Relaxed structures from a DFT study of C on O's site in Al2O3 (R-3c)

They can include metastable forms, forms that only their symmetry keeps from distorting, and reference structures, such as a clean host or a free molecule. Many lattices were held, and may come from another functional. Learned potentials proposed many of the starting structures, and made any amorphous part.

A supercell with the defect (76 Al, 1 C and 113 O atoms, charge +2), relaxed in r2SCAN:
190
Lattice="4.7596 10.9917 -4.3321 7.1393 -9.6178 -4.3321 -11.8989 -1.374 -4.3321" pbc="T T T"
Al 0.001 0.002 -11.096
Al -0.002 -2.745 -10.609
Al -2.385 1.372 -10.59
Al 2.382 1.377 -10.599
O -0.728 -1.264 -9.761
O 4.03 -1.26 -9.755
O 1.457 0.009 -9.778
O -0.736 1.268 -9.761
O 4.035 1.261 -9.757
O -3.12 2.871 -9.763
O 1.638 2.857 -9.753
O -0.924 4.119 -9.753
O -3.097 -5.387 -9.739
O -0.914 -4.118 -9.746
O -3.093 -2.86 -9.736
O 1.642 -2.864 -9.748
O -3.299 0 -9.747
O 6.219 -0.001 -9.745
O -3.059 5.394 -9.717
Al -4.751 -5.5 -8.907
Al 0.003 -5.487 -8.948
Al -2.373 -1.365 -8.918
Al 2.381 -1.36 -8.94
Al 7.139 -1.376 -8.895
Al -4.766 2.738 -8.914
Al -0.017 2.748 -8.91
Al 4.753 2.73 -8.898
Al -2.358 6.888 -8.877
Al -0.003 0.029 -8.461
Al -4.769 -8.243 -8.431
Al -2.381 -4.12 -8.425
Al 2.384 -4.113 -8.427
Al -4.752 -0.009 -8.418
Al 4.766 -0.007 -8.427
Al 9.52 0.003 -8.42
Al -2.373 4.121 -8.407
Al 2.338 4.084 -8.42
Al -4.754 8.255 -8.411
O -3.843 -9.613 -7.597
O -6.435 -8.344 -7.602
O -1.65 -8.347 -7.583
O -4.042 -6.759 -7.584
O -6.229 -5.489 -7.578
O -1.457 -5.495 -7.562
O -4.028 -4.237 -7.579
O 5.471 -4.241 -7.579
O -6.406 -2.636 -7.567
O 3.117 -2.622 -7.596
O 7.866 -2.636 -7.567
O -3.817 -1.392 -7.577
O 5.686 -1.373 -7.58
O 10.444 -1.382 -7.594
O 0.948 -1.318 -7.64
O -6.402 -0.115 -7.572
O -1.64 -0.127 -7.592
O 3.118 -0.092 -7.59
O 7.876 -0.113 -7.576
O -4.03 1.482 -7.583
O 0.721 1.493 -7.593
O 5.495 1.454 -7.584
O 10.245 1.492 -7.59
O -1.474 2.738 -7.586
O 3.292 2.734 -7.587
O -6.216 2.751 -7.592
O 8.057 2.75 -7.579
O -4.039 4.014 -7.594
O 0.693 4.004 -7.582
O -6.409 5.602 -7.6
O -1.654 5.611 -7.564
O -3.847 6.869 -7.585
O -6.409 8.125 -7.602
O -1.656 8.138 -7.579
O -4.029 9.738 -7.588
O 0.766 -6.746 -7.546
O 3.251 -5.494 -7.534
O 0.725 -4.235 -7.536
O -1.609 -2.677 -7.537
O 5.488 3.906 -7.543
O 2.952 5.542 -7.507
O 0.894 6.89 -7.549
Al 2.45 -6.983 -6.831
Al 0.087 -2.655 -6.84
Al 4.771 -2.735 -6.755
Al -2.382 1.36 -6.756
Al 4.641 5.37 -6.772
Al -7.126 -6.871 -6.736
Al -2.409 -6.885 -6.734
Al -4.749 -2.757 -6.731
Al 9.521 -2.752 -6.743
Al -7.135 1.373 -6.744
Al 2.367 1.392 -6.745
Al 7.14 1.361 -6.734
Al -4.765 5.495 -6.744
Al -0.012 5.492 -6.719
Al -2.383 9.622 -6.74
Al 2.376 -9.643 -6.252
Al -0.051 -5.564 -6.336
Al -4.763 -5.493 -6.254
Al 4.754 -5.481 -6.26
Al -7.134 -1.372 -6.251
Al -2.38 -1.393 -6.266
Al 2.43 -1.304 -6.299
Al -9.52 2.743 -6.254
Al -4.756 2.745 -6.267
Al -0.006 2.756 -6.267
Al 7.151 -1.375 -6.25
Al 4.766 2.701 -6.245
Al -2.381 6.867 -6.243
Al 2.356 6.859 -6.21
Al 7.242 6.848 -6.142
O 1.475 -2.648 -5.5
O 6.202 5.505 -5.468
O 4.039 6.745 -5.46
O 6.385 8.312 -5.479
O 4.024 -9.715 -5.42
O 1.652 -8.066 -5.436
O 6.384 -8.121 -5.425
O -0.928 -6.883 -5.409
O 3.748 -6.802 -5.402
O -3.113 -5.609 -5.413
O 6.396 -5.602 -5.414
O -5.479 -4.008 -5.406
O 4.04 -3.987 -5.424
O -8.069 -2.756 -5.412
O -3.266 -2.776 -5.399
O 6.225 -2.748 -5.411
O -10.254 -1.494 -5.415
O -5.476 -1.493 -5.414
O -0.711 -1.493 -5.445
O 4.042 -1.479 -5.409
O -7.865 0.111 -5.411
O -3.096 0.098 -5.43
O 1.653 0.132 -5.428
O 6.419 0.103 -5.403
O -10.45 1.373 -5.417
O -5.676 1.379 -5.405
O -0.923 1.378 -5.426
O 3.837 1.365 -5.406
O -7.861 2.638 -5.402
O -3.116 2.634 -5.409
O 1.645 2.642 -5.417
O 6.414 2.62 -5.406
O -5.489 4.233 -5.411
O -0.737 4.227 -5.409
O 4.021 4.205 -5.41
O -3.31 5.487 -5.407
O 1.433 5.497 -5.381
O -0.739 6.759 -5.399
O 1.653 8.361 -5.408
O 3.837 9.62 -5.425
O 1.381 -5.368 -5.053
O -0.615 -4.189 -5.139
Al 4.739 -8.234 -4.571
Al 2.454 -3.917 -4.609
Al -9.524 0.004 -4.578
Al -4.747 -0.013 -4.587
Al 4.768 0.007 -4.563
Al 0.018 0.05 -4.585
Al -2.376 4.116 -4.582
Al 2.366 4.117 -4.563
Al 4.751 8.233 -4.591
Al -2.447 -4.163 -4.474
C 0.497 -4.586 -4.058
Al -4.766 -2.74 -4.081
Al 4.805 -2.724 -4.091
Al -0.005 -2.589 -4.144
Al -7.14 1.363 -4.094
Al -2.356 1.36 -4.119
Al 2.389 1.382 -4.089
Al -0.006 5.497 -4.077
Al 4.756 5.493 -4.107
Al 2.365 -6.868 -4.02
O -1.618 -2.869 -3.25
O 0.751 -1.239 -3.256
O -1.443 -0.014 -3.269
O -3.993 1.211 -3.274
O 0.726 1.271 -3.252
O 3.112 5.385 -3.253
O 3.044 -5.314 -3.217
O 3.07 -2.85 -3.245
O -4.023 -1.273 -3.248
O -6.204 0.006 -3.243
O 3.306 0.003 -3.244
O -1.679 2.856 -3.242
O 3.109 2.861 -3.241
O 0.915 4.123 -3.238
Al -2.375 -1.379 -2.406
Al 2.384 -1.35 -2.391
Al -0.009 2.756 -2.409
Al -0.011 0.015 -1.92
